Relaxed structures: monolayer arsenene on Tl(0001)

The learned potential PET-MAD placed the sheet on the contact. DFT then relaxed the sheet and the contact's outer planes.

The sheet on a slab of the contact (As2Tl4), relaxed in r2SCAN+rVV10:
6
Lattice="3.5594 0 0 -1.7797 3.0825 0 0 0 26.5705" pbc="T T F"
Tl 0 2.055 7.253
Tl 0 0 9.945
Tl 0 2.055 12.434
Tl 3.552 0.008 15.113
As 1.759 1.05 18.036
As -0.021 2.077 19.414

The sheet on a slab of the contact (As2Tl5), relaxed in r2SCAN+rVV10:
7
Lattice="3.5594 0 0 -1.7797 3.0825 0 0 0 29.2996" pbc="T T F"
Tl 0 0 7.255
Tl 0 2.055 9.997
Tl 0 0 12.556
Tl 0 2.055 15.123
Tl 3.556 0.005 17.867
As 1.775 1.038 20.733
As -0.005 2.065 22.114
